Relaxed structures from a DFT study of the etch step (*O)2SiF2 + F(g) → (*O)SiF3 + *O• (F• breaking the Si-O back bond, from the Si side; once the site has reacted with 1 HF) on α-cristobalite SiO2(101) with 4.9 F per nm²

They can include metastable forms and reference structures, such as a clean host or a free molecule. Learned potentials proposed many of the starting structures, and made any amorphous part.

A slab (F9H9O56Si32), relaxed in r2SCAN+rVV10 with the first 40 atoms held:
106
Lattice="12.8567 0 0 -2.0524 12.6918 0 0 0 25" pbc="T T F"
H 7.08 2.814 6
H 3.353 5.987 6
H -0.375 9.16 6
H 8.755 12.333 6
H 1.73 0.184 6.474
H 10.859 3.357 6.474
H 7.132 6.53 6.474
H 3.405 9.703 6.474
O 5.86 1.102 7.332
O 2.133 4.275 7.332
O 11.262 7.448 7.332
O 7.535 10.621 7.332
Si 6.589 2.542 7.355
Si 2.862 5.715 7.355
Si -0.866 8.888 7.355
Si 8.264 12.061 7.355
Si 2.254 0.295 7.843
O 9.267 0.518 7.774
Si 11.383 3.467 7.843
O 5.539 3.691 7.774
Si 7.656 6.64 7.843
O 1.812 6.864 7.774
Si 3.929 9.813 7.843
O 10.941 10.037 7.774
O 0 2.816 7.898
O 9.129 5.989 7.898
O 5.402 9.162 7.898
O 1.675 12.335 7.898
Si 5.232 0.017 8.345
O 2.383 1.84 8.29
Si 1.505 3.19 8.345
O 11.512 5.013 8.29
Si 10.634 6.363 8.345
O 7.785 8.186 8.29
Si 6.907 9.536 8.345
O 4.058 11.358 8.29
O 7.806 2.577 8.414
O 4.078 5.75 8.414
O 0.351 8.923 8.414
O 9.481 12.096 8.414
Si 9.102 1.717 8.847
Si 5.378 4.892 8.847
Si 1.65 8.066 8.844
Si 10.78 11.238 8.845
O 10.406 2.673 8.864
O 6.682 5.844 8.864
O 2.954 9.018 8.865
O -0.773 12.193 8.865
O 5.263 0.646 9.832
O 1.53 3.817 9.834
O 10.664 6.99 9.834
O 6.922 10.174 9.83
O 8.898 1.124 10.333
O 5.182 4.305 10.338
O 1.443 7.482 10.332
O 10.591 10.647 10.332
O 5.812 8.266 11.245
Si 4.69 0.406 11.315
O 0.166 2.129 11.294
Si 0.939 3.547 11.31
O 9.304 5.338 11.33
Si 10.097 6.747 11.324
Si 6.364 9.797 11.294
O 1.991 11.623 11.392
O 3.543 1.502 11.639
O -0.091 4.721 11.705
O 9.081 7.931 11.717
O 5.145 10.798 11.659
Si 9.494 1.311 11.82
Si 5.762 4.384 11.845
Si 2.064 7.622 11.818
Si -1.671 10.828 11.826
O 10.942 0.609 11.934
O 7.246 3.746 11.913
O 3.544 6.978 11.853
O -0.192 10.183 11.914
O 9.687 2.88 12.172
O -1.538 12.387 12.223
Si 12.455 1.012 12.307
Si 8.752 4.181 12.303
Si 5.066 7.287 12.282
O 2.195 9.168 12.267
Si 1.322 10.516 12.348
O 5.862 0.635 12.391
O 2.137 3.564 12.394
O 5.878 5.907 12.362
O 11.314 6.768 12.386
O 7.558 9.938 12.377
H 4.749 10.642 12.525
Si 3.428 2.671 12.751
O 4.763 3.564 12.8
Si -0.236 5.914 12.783
O 1.083 6.836 12.823
Si 8.885 9.124 12.787
O 10.182 10.077 12.836
O 8.491 0.623 12.871
Si 7.019 0.527 13.482
F 5.074 7.993 13.692
F 12.522 1.591 13.767
F 8.797 4.712 13.781
F 1.357 11.057 13.824
F 3.235 2.03 14.168
F -0.437 5.315 14.216
F 8.689 8.522 14.221
F 4.819 11.84 14.234
F 6.824 1.668 14.538

A slab (F10H9O56Si32, net moment 1 μB), relaxed in r2SCAN+rVV10 with the first 40 atoms held:
107
Lattice="12.8567 0 0 -2.0524 12.6918 0 0 0 25" pbc="T T F"
H 7.08 2.814 6
H 3.353 5.987 6
H -0.375 9.16 6
H 8.755 12.333 6
H 1.73 0.184 6.474
H 10.859 3.357 6.474
H 7.132 6.53 6.474
H 3.405 9.703 6.474
O 5.86 1.102 7.332
O 2.133 4.275 7.332
O 11.262 7.448 7.332
O 7.535 10.621 7.332
Si 6.589 2.542 7.355
Si 2.862 5.715 7.355
Si -0.866 8.888 7.355
Si 8.264 12.061 7.355
Si 2.254 0.295 7.843
O 9.267 0.518 7.774
Si 11.383 3.467 7.843
O 5.539 3.691 7.774
Si 7.656 6.64 7.843
O 1.812 6.864 7.774
Si 3.929 9.813 7.843
O 10.941 10.037 7.774
O 0 2.816 7.898
O 9.129 5.989 7.898
O 5.402 9.162 7.898
O 1.675 12.335 7.898
Si 5.232 0.017 8.345
O 2.383 1.84 8.29
Si 1.505 3.19 8.345
O 11.512 5.013 8.29
Si 10.634 6.363 8.345
O 7.785 8.186 8.29
Si 6.907 9.536 8.345
O 4.058 11.358 8.29
O 7.806 2.577 8.414
O 4.078 5.75 8.414
O 0.351 8.923 8.414
O 9.481 12.096 8.414
Si 9.106 1.725 8.829
Si 5.376 4.892 8.848
Si 1.649 8.064 8.845
Si 10.779 11.237 8.845
O 10.41 2.676 8.867
O 6.684 5.84 8.865
O 2.951 9.02 8.864
O -0.775 12.195 8.864
O 1.5 3.847 9.814
O 10.659 6.986 9.836
O 6.963 10.153 9.829
O 5.265 0.615 9.865
O 8.929 1.133 10.319
O 5.172 4.293 10.333
O 1.447 7.456 10.323
O 10.586 10.651 10.332
O 5.725 8.333 11.24
Si 0.956 3.592 11.305
Si 10.1 6.741 11.329
Si 6.348 9.831 11.294
Si 4.675 0.389 11.354
O 0.268 2.129 11.353
O 9.357 5.304 11.353
O 1.901 11.641 11.39
O 3.581 1.539 11.698
O -0.118 4.718 11.716
O 9.062 7.907 11.721
O 5.156 10.844 11.659
Si 9.573 1.3 11.78
Si 5.785 4.41 11.827
Si 2.067 7.606 11.81
Si -1.667 10.797 11.826
O 11.025 0.632 11.933
O 7.263 3.763 11.869
O 3.539 6.951 11.869
O -0.206 10.119 11.905
H 5.451 11.644 12.116
O 9.674 2.843 12.225
O 2.199 9.157 12.224
O -1.488 12.353 12.235
Si 12.547 1 12.341
O 2.208 3.704 12.311
Si 8.756 4.166 12.318
O 5.911 5.945 12.295
Si 5.055 7.307 12.282
Si 1.305 10.483 12.335
O 11.319 6.794 12.388
O 7.553 9.937 12.372
O 5.842 0.509 12.488
O 8.549 0.393 12.706
Si 3.437 2.766 12.747
O 4.813 3.595 12.823
Si -0.245 5.924 12.789
O 1.082 6.83 12.822
Si 8.869 9.111 12.783
O 10.169 10.064 12.829
F 5.09 7.939 13.72
F 12.586 1.548 13.812
F 8.774 4.697 13.794
F 1.331 10.994 13.821
Si 6.171 0.49 14.071
F 3.103 2.228 14.177
F -0.454 5.325 14.221
F 8.678 8.513 14.219
F 6.944 1.791 14.47
F 4.912 11.896 14.47
F 4.85 0.459 14.902

A slab (F10H9O56Si32, net moment 1 μB), relaxed in r2SCAN+rVV10 with the first 40 atoms held:
107
Lattice="12.8567 0 0 -2.0524 12.6918 0 0 0 25" pbc="T T F"
H 7.08 2.814 6
H 3.353 5.987 6
H -0.375 9.16 6
H 8.755 12.333 6
H 1.73 0.184 6.474
H 10.859 3.357 6.474
H 7.132 6.53 6.474
H 3.405 9.703 6.474
O 5.86 1.102 7.332
O 2.133 4.275 7.332
O 11.262 7.448 7.332
O 7.535 10.621 7.332
Si 6.589 2.542 7.355
Si 2.862 5.715 7.355
Si -0.866 8.888 7.355
Si 8.264 12.061 7.355
Si 2.254 0.295 7.843
O 9.267 0.518 7.774
Si 11.383 3.467 7.843
O 5.539 3.691 7.774
Si 7.656 6.64 7.843
O 1.812 6.864 7.774
Si 3.929 9.813 7.843
O 10.941 10.037 7.774
O 0 2.816 7.898
O 9.129 5.989 7.898
O 5.402 9.162 7.898
O 1.675 12.335 7.898
Si 5.232 0.017 8.345
O 2.383 1.84 8.29
Si 1.505 3.19 8.345
O 11.512 5.013 8.29
Si 10.634 6.363 8.345
O 7.785 8.186 8.29
Si 6.907 9.536 8.345
O 4.058 11.358 8.29
O 7.806 2.577 8.414
O 4.078 5.75 8.414
O 0.351 8.923 8.414
O 9.481 12.096 8.414
Si 9.102 1.718 8.846
Si 5.377 4.894 8.845
Si 1.649 8.065 8.846
Si 10.78 11.238 8.847
O 10.406 2.67 8.867
O 6.68 5.847 8.864
O 2.952 9.021 8.862
O -0.773 12.193 8.862
O 5.288 0.622 9.847
O 1.517 3.828 9.829
O 10.645 7.008 9.827
O 6.982 10.144 9.83
O 8.875 1.108 10.33
O 5.178 4.303 10.33
O 1.445 7.484 10.334
O 10.588 10.659 10.337
H 5.376 11.902 10.864
Si 4.651 0.482 11.327
O 0.094 2.216 11.314
Si 0.895 3.62 11.304
O 9.2 5.435 11.324
Si 10.028 6.824 11.307
Si 6.314 9.966 11.293
O 5.549 8.546 11.386
O 1.868 11.743 11.419
O 5.229 11.159 11.462
O 3.578 1.667 11.577
O -0.113 4.829 11.652
O 9.037 8.047 11.658
Si 9.453 1.379 11.826
Si 5.727 4.503 11.839
Si 2.006 7.686 11.839
Si -1.712 10.886 11.841
O 10.895 0.679 11.971
O 7.189 3.831 11.984
O 3.466 7.015 11.969
O -0.243 10.237 11.985
O 9.638 2.961 12.095
O 5.878 6.066 12.211
O 2.155 9.249 12.211
O -1.579 12.457 12.189
Si 12.416 1.079 12.322
Si 8.71 4.259 12.306
O 5.809 0.676 12.423
O 2.078 3.636 12.403
O 11.222 6.818 12.394
Si 4.982 7.395 12.355
O 7.49 10.037 12.398
Si 1.281 10.587 12.374
Si 3.409 2.793 12.731
O 4.69 3.762 12.821
Si -0.307 5.986 12.766
O 0.975 6.956 12.836
Si 8.822 9.207 12.768
O 10.109 10.17 12.844
O 8.426 0.723 12.865
Si 6.974 0.552 13.511
F 12.509 1.631 13.789
F 8.837 4.759 13.788
F 5.057 7.906 13.838
F 1.359 11.088 13.86
F 3.245 2.087 14.121
F -0.496 5.333 14.176
F 8.631 8.549 14.177
F 4.824 11.904 14.306
F 6.741 1.738 14.534
F 8.602 1.497 15.724

A slab (F10H9O56Si32, net moment 1 μB), relaxed in r2SCAN+rVV10 with the first 40 atoms held:
107
Lattice="12.8567 0 0 -2.0524 12.6918 0 0 0 25" pbc="T T F"
H 7.08 2.814 6
H 3.353 5.987 6
H -0.375 9.16 6
H 8.755 12.333 6
H 1.73 0.184 6.474
H 10.859 3.357 6.474
H 7.132 6.53 6.474
H 3.405 9.703 6.474
O 5.86 1.102 7.332
O 2.133 4.275 7.332
O 11.262 7.448 7.332
O 7.535 10.621 7.332
Si 6.589 2.542 7.355
Si 2.862 5.715 7.355
Si -0.866 8.888 7.355
Si 8.264 12.061 7.355
Si 2.254 0.294 7.843
O 9.266 0.518 7.774
Si 11.383 3.467 7.843
O 5.539 3.691 7.774
Si 7.656 6.64 7.843
O 1.812 6.864 7.774
Si 3.929 9.813 7.843
O 10.942 10.037 7.774
O 0 2.816 7.898
O 9.129 5.989 7.898
O 5.402 9.162 7.898
O 1.675 12.335 7.898
Si 5.232 0.017 8.345
O 2.383 1.84 8.29
Si 1.505 3.19 8.345
O 11.512 5.013 8.29
Si 10.634 6.363 8.345
O 7.785 8.186 8.29
Si 6.907 9.536 8.345
O 4.058 11.358 8.29
O 7.806 2.577 8.414
O 4.078 5.75 8.414
O 0.351 8.923 8.414
O 9.48 12.096 8.414
Si 5.376 4.891 8.848
Si 1.65 8.065 8.845
Si 10.778 11.238 8.846
Si 9.1 1.714 8.851
O 10.406 2.671 8.866
O 6.681 5.844 8.865
O 2.953 9.019 8.865
O -0.775 12.195 8.865
O 5.248 0.65 9.835
O 1.554 3.844 9.822
O 10.669 7.009 9.826
O 6.922 10.184 9.824
O 8.895 1.121 10.34
O 5.181 4.294 10.336
O 1.453 7.469 10.332
O 10.59 10.641 10.332
Si 4.706 0.322 11.312
O 0.346 2.105 11.316
Si 1.041 3.559 11.322
O 9.385 5.323 11.333
Si 10.134 6.753 11.325
O 5.764 8.346 11.259
Si 6.353 9.86 11.299
O 1.911 11.582 11.268
O 5.177 10.914 11.646
O 9.097 7.915 11.74
O 11.063 0.637 11.759
Si 9.589 1.292 11.784
O 3.672 1.446 11.841
O 7.307 3.773 11.837
Si 5.825 4.407 11.817
O -0.026 4.685 11.759
O 3.567 6.963 11.848
Si 2.09 7.611 11.813
Si -1.658 10.794 11.823
O -0.2 10.103 11.906
O 9.733 2.856 12.173
O 2.216 9.16 12.248
O -1.47 12.347 12.227
Si 12.547 0.989 12.269
Si 8.803 4.165 12.282
O 5.94 5.946 12.286
Si 5.083 7.304 12.275
Si 1.316 10.489 12.295
O 5.922 0.437 12.414
O 2.282 3.605 12.353
O 11.371 6.775 12.362
O 7.562 9.955 12.374
H 4.998 11.086 12.579
Si 3.538 2.72 12.833
O 4.881 3.593 12.836
Si -0.197 5.911 12.797
O 1.124 6.826 12.834
Si 8.88 9.124 12.79
O 10.177 10.076 12.838
O 8.721 0.527 12.898
F 12.503 1.544 13.739
F 5.098 7.938 13.717
F 1.367 11.093 13.745
F 8.818 4.674 13.769
F -0.433 5.346 14.238
F 8.666 8.537 14.228
F 3.277 2.208 14.288
Si 8.137 0.343 14.365
F 5.279 11.682 14.419
F 7.218 1.532 14.79
F 9.299 0.228 15.404

A slab (F10H9O56Si32, net moment 1 μB), relaxed in r2SCAN+rVV10 with the first 40 atoms held:
107
Lattice="12.8567 0 0 -2.0524 12.6918 0 0 0 25" pbc="T T F"
H 7.08 2.814 6
H 3.353 5.987 6
H -0.375 9.16 6
H 8.755 12.333 6
H 1.73 0.184 6.474
H 10.859 3.357 6.474
H 7.132 6.53 6.474
H 3.405 9.703 6.474
O 5.86 1.102 7.332
O 2.133 4.275 7.332
O 11.262 7.448 7.332
O 7.535 10.621 7.332
Si 6.589 2.542 7.355
Si 2.862 5.715 7.355
Si -0.866 8.888 7.355
Si 8.264 12.061 7.355
Si 2.254 0.295 7.843
O 9.267 0.518 7.774
Si 11.383 3.467 7.843
O 5.539 3.691 7.774
Si 7.656 6.64 7.843
O 1.812 6.864 7.774
Si 3.929 9.813 7.843
O 10.941 10.037 7.774
O 0 2.816 7.898
O 9.129 5.989 7.898
O 5.402 9.162 7.898
O 1.675 12.335 7.898
Si 5.232 0.017 8.345
O 2.383 1.84 8.29
Si 1.505 3.19 8.345
O 11.512 5.013 8.29
Si 10.634 6.363 8.345
O 7.785 8.186 8.29
Si 6.907 9.536 8.345
O 4.058 11.358 8.29
O 7.806 2.577 8.414
O 4.078 5.75 8.414
O 0.351 8.923 8.414
O 9.481 12.096 8.414
Si 9.102 1.717 8.846
Si 5.376 4.892 8.845
Si 1.649 8.065 8.846
Si 10.779 11.237 8.845
O 10.407 2.671 8.867
O 6.682 5.844 8.865
O 2.952 9.02 8.864
O -0.776 12.195 8.865
O 5.252 0.637 9.841
O 1.545 3.84 9.824
O 10.666 7.008 9.826
O 6.95 10.164 9.827
O 8.899 1.132 10.341
O 5.173 4.297 10.331
O 1.448 7.469 10.331
O 10.583 10.647 10.332
Si 4.669 0.351 11.315
O 0.29 2.134 11.323
Si 1.002 3.583 11.319
O 9.343 5.339 11.317
Si 10.098 6.767 11.316
O 5.588 8.49 11.292
Si 6.319 9.934 11.301
O 1.836 11.634 11.284
O 5.222 11.067 11.645
O -0.057 4.728 11.727
O 9.065 7.94 11.709
O 11.025 0.664 11.832
Si 9.56 1.328 11.797
O 3.696 1.558 11.773
Si 5.793 4.48 11.814
Si 2.05 7.635 11.824
Si -1.684 10.809 11.829
O 7.262 3.816 11.881
O 3.515 6.967 11.911
O -0.23 10.117 11.934
H 5.565 11.878 12.048
O 9.677 2.883 12.211
O 5.937 6.04 12.198
O 2.191 9.192 12.226
O -1.499 12.367 12.221
Si 12.528 1.014 12.294
Si 8.763 4.208 12.301
Si 5.028 7.365 12.295
Si 1.286 10.515 12.312
O 2.222 3.631 12.373
O 11.312 6.783 12.378
O 7.531 9.969 12.375
O 5.823 0.418 12.484
Si 3.517 2.786 12.818
O 4.819 3.722 12.848
Si -0.241 5.932 12.791
O 1.058 6.876 12.84
Si 8.849 9.136 12.776
O 10.14 10.097 12.836
O 8.624 0.54 12.865
F 12.529 1.566 13.765
F 8.81 4.747 13.775
F 5.093 7.916 13.765
F 1.342 11.1 13.767
F -0.459 5.332 14.221
F 8.645 8.525 14.204
F 3.288 2.212 14.255
Si 8.112 0.72 14.385
F 7.214 1.993 14.521
F 5.285 12.129 14.81
F 9.351 0.903 15.322

A slab (F10H9O56Si32, net moment 1 μB), relaxed in r2SCAN+rVV10 with the first 40 atoms held:
107
Lattice="12.8567 0 0 -2.0524 12.6918 0 0 0 25" pbc="T T F"
H 7.08 2.814 6
H 3.353 5.987 6
H -0.375 9.16 6
H 8.755 12.333 6
H 1.73 0.184 6.474
H 10.859 3.357 6.474
H 7.132 6.53 6.474
H 3.405 9.703 6.474
O 5.86 1.102 7.332
O 2.133 4.275 7.332
O 11.262 7.448 7.332
O 7.535 10.621 7.332
Si 6.589 2.542 7.355
Si 2.862 5.715 7.355
Si -0.866 8.888 7.355
Si 8.264 12.061 7.355
Si 2.254 0.295 7.843
O 9.267 0.518 7.774
Si 11.383 3.467 7.843
O 5.539 3.691 7.774
Si 7.656 6.64 7.843
O 1.812 6.864 7.774
Si 3.929 9.813 7.843
O 10.941 10.037 7.774
O 0 2.816 7.898
O 9.129 5.989 7.898
O 5.402 9.162 7.898
O 1.675 12.335 7.898
Si 5.232 0.017 8.345
O 2.383 1.84 8.29
Si 1.505 3.19 8.345
O 11.512 5.013 8.29
Si 10.634 6.363 8.345
O 7.785 8.186 8.29
Si 6.907 9.536 8.345
O 4.058 11.358 8.29
O 7.806 2.577 8.414
O 4.078 5.75 8.414
O 0.351 8.923 8.414
O 9.481 12.096 8.414
Si 5.377 4.891 8.847
Si 1.65 8.065 8.845
Si 10.779 11.237 8.845
Si 9.1 1.714 8.852
O 10.406 2.671 8.865
O 6.681 5.844 8.865
O 2.953 9.019 8.865
O -0.775 12.195 8.866
O 5.247 0.651 9.834
O 1.555 3.84 9.824
O 10.67 7.01 9.825
O 6.919 10.185 9.824
O 8.895 1.122 10.341
O 5.181 4.294 10.334
O 1.453 7.469 10.331
O 10.588 10.641 10.331
Si 4.701 0.314 11.308
O 0.333 2.1 11.308
Si 1.036 3.551 11.323
O 9.375 5.325 11.32
Si 10.13 6.751 11.322
O 5.753 8.347 11.254
Si 6.348 9.859 11.298
O 1.902 11.576 11.257
O 9.095 7.914 11.739
O 5.176 10.915 11.651
O 11.053 0.635 11.775
Si 9.581 1.297 11.79
O 3.675 1.44 11.844
O 7.302 3.772 11.842
Si 5.821 4.409 11.817
O -0.027 4.68 11.759
Si 2.085 7.609 11.813
Si -1.664 10.793 11.823
O 3.562 6.961 11.854
O -0.207 10.1 11.909
O 9.731 2.863 12.171
O 2.211 9.159 12.249
O -1.476 12.346 12.227
Si 12.541 0.989 12.27
Si 8.799 4.17 12.278
O 5.938 5.949 12.284
Si 5.078 7.305 12.274
Si 1.31 10.487 12.291
O 5.917 0.415 12.411
O 2.271 3.586 12.361
O 11.363 6.765 12.363
O 7.555 9.949 12.376
H 5.001 11.084 12.585
Si 3.537 2.713 12.837
O 4.873 3.598 12.832
Si -0.202 5.906 12.796
O 1.116 6.825 12.833
Si 8.875 9.121 12.79
O 10.17 10.076 12.838
O 8.706 0.545 12.906
F 12.514 1.551 13.738
F 5.099 7.942 13.714
F 1.366 11.101 13.738
F 8.82 4.688 13.762
F -0.435 5.342 14.239
F 8.663 8.533 14.227
F 3.296 2.197 14.294
Si 8.089 0.385 14.363
F 5.265 11.705 14.43
F 7.135 1.564 14.737
F 9.226 0.324 15.435

A slab (F10H9O56Si32, net moment 1 μB), relaxed in r2SCAN+rVV10 with the first 40 atoms held:
107
Lattice="12.8567 0 0 -2.0524 12.6918 0 0 0 25" pbc="T T F"
H 7.08 2.814 6
H 3.353 5.987 6
H -0.375 9.16 6
H 8.755 12.333 6
H 1.73 0.184 6.474
H 10.859 3.357 6.474
H 7.132 6.53 6.474
H 3.405 9.703 6.474
O 5.86 1.102 7.332
O 2.133 4.275 7.332
O 11.262 7.448 7.332
O 7.535 10.621 7.332
Si 6.589 2.542 7.355
Si 2.862 5.715 7.355
Si -0.866 8.888 7.355
Si 8.264 12.061 7.355
Si 2.254 0.295 7.843
O 9.267 0.518 7.774
Si 11.383 3.467 7.843
O 5.539 3.691 7.774
Si 7.656 6.64 7.843
O 1.812 6.864 7.774
Si 3.929 9.813 7.843
O 10.941 10.037 7.774
O 0 2.816 7.898
O 9.129 5.989 7.898
O 5.402 9.162 7.898
O 1.675 12.335 7.898
Si 5.232 0.017 8.345
O 2.383 1.84 8.29
Si 1.505 3.19 8.345
O 11.512 5.013 8.29
Si 10.634 6.363 8.345
O 7.785 8.186 8.29
Si 6.907 9.536 8.345
O 4.058 11.358 8.29
O 7.806 2.577 8.414
O 4.078 5.75 8.414
O 0.351 8.923 8.414
O 9.481 12.096 8.414
Si 5.376 4.891 8.847
Si 1.65 8.065 8.845
Si 10.779 11.237 8.845
Si 9.1 1.714 8.851
O 10.406 2.671 8.865
O 6.681 5.844 8.865
O 2.953 9.019 8.865
O -0.775 12.195 8.865
O 5.246 0.65 9.835
O 1.554 3.843 9.823
O 10.671 7.009 9.826
O 6.92 10.183 9.824
O 8.895 1.121 10.34
O 5.181 4.293 10.335
O 1.453 7.469 10.331
O 10.59 10.641 10.331
Si 4.703 0.313 11.31
O 0.34 2.098 11.305
Si 1.038 3.551 11.321
O 9.379 5.32 11.322
Si 10.132 6.748 11.323
O 5.76 8.341 11.252
Si 6.35 9.855 11.298
O 1.905 11.575 11.259
O 9.095 7.91 11.74
O 5.174 10.907 11.651
O 11.057 0.635 11.767
Si 9.584 1.293 11.787
O 3.672 1.437 11.845
O 7.304 3.77 11.841
Si 5.821 4.405 11.818
O -0.029 4.677 11.759
Si 2.086 7.608 11.813
Si -1.662 10.792 11.823
O 3.563 6.96 11.851
O -0.204 10.101 11.909
O 9.73 2.857 12.174
O -1.475 12.345 12.229
Si 12.544 0.988 12.267
Si 8.8 4.166 12.279
O 5.936 5.944 12.288
Si 5.08 7.302 12.274
O 2.212 9.157 12.251
Si 1.313 10.486 12.292
O 5.921 0.417 12.411
O 2.276 3.591 12.355
O 11.365 6.764 12.364
O 7.557 9.945 12.376
H 4.998 11.076 12.585
Si 3.536 2.712 12.835
O 4.876 3.591 12.833
Si -0.201 5.903 12.797
O 1.119 6.821 12.832
Si 8.877 9.118 12.79
O 10.172 10.073 12.837
O 8.711 0.533 12.9
F 12.511 1.553 13.734
F 5.099 7.942 13.712
F 1.369 11.099 13.739
F 8.82 4.684 13.763
F -0.432 5.339 14.239
F 8.667 8.531 14.228
F 3.282 2.201 14.291
Si 8.099 0.37 14.359
F 5.267 11.695 14.426
F 7.154 1.553 14.743
F 9.242 0.299 15.424
